Li2ZnGeTe4 (I-42m)

Li2ZnGeTe4 was derived from Li2ZnSiS4 (I-4; itself a constructed crystal) by replacing Si by Ge, then rearranging the Li and Zn atoms into a pattern of space group I-42m, then replacing S by Te.

We optimised the atoms and lattice with plane-wave HSE06 in VASP, keeping the symmetry. For comparison we relaxed it with r2SCAN (VASP) and the machine-learned potential SevenNet-l3i5.

Computing times, on virtual CPUs of a shared AMD EPYC server
Method | k-points | One run
HSE06 (VASP) | 3×3×3 | 7.4 min on 8 CPUs
r2SCAN (VASP) | 6×6×6 | 5.5 min on 12 CPUs
mBJ (VASP) | 6×6×6 | 11 min on 1 CPU
OFR2 (VASP) | 6×6×6 | 12 min on 2 CPUs
PBE0 (VASP) | 3×3×3 | 5.7 min on 8 CPUs
SevenNet-l3i5 | n/a | under 1 s on 1 CPU
One run is the wall time to compute the 8-atom cell from scratch, at fixed geometry with those k-points, plus any analysis of its bands, orbitals and charges, which differs between methods. Semilocal runs correct the energies, forces and stresses of HSE06 (VASP) and PBE0 (VASP) for a coarse k-mesh, and a single run's time leaves them out.

Spin-orbit coupling is left out of the properties listed below, though the crystal holds Te. The HSE06 k-mesh is coarse, which can put its gap about 0.05 eV off.

data_Li2ZnGeTe4
_symmetry_space_group_name_H-M 'I-42m'
_symmetry_Int_Tables_number 121
_cell_length_a 6.056
_cell_length_b 6.056
_cell_length_c 12.865
_cell_angle_alpha 90
_cell_angle_beta 90
_cell_angle_gamma 90
loop_
_atom_site_label
_atom_site_fract_x
_atom_site_fract_y
_atom_site_fract_z
Li1 0 0.5 0.25
Zn1 0 0 0
Ge1 0 0 0.5
Te1 0.2434 0.2434 0.3792

Li has 4 Te at 2.71 Å; Zn has 4 Te at 2.69 Å; Ge has 4 Te at 2.60 Å.

Property | HSE06 | r2SCAN | SevenNet-l3i5
Band gap (eV) | 1.27 | 0.75 | n/a
Formation energy (eV/atom) | −0.606 | −0.601 | −0.524
Volume per atom (Å³) | 29.49 | 29.47 | 30.06
Bulk modulus (GPa) | n/a | n/a | 27
Harmonic-mean electron mass (m_e) | 0.245 | 0.244 | n/a
Harmonic-mean hole mass (m_e) | 0.37 | n/a | n/a

In HSE06 the gap is indirect; the valence edge is mainly Te p. PBE0 typically makes a semiconductor's gap 0.5 eV too wide. The hybrid PBE0 in the program VASP disagrees on the band gap, giving 1.94 eV. PBEsol in the program VASP disagrees on the band gap, giving 0.40 eV.

At 0 K, SevenNet-l3i5 finds no imaginary vibration in a supercell of 64 atoms.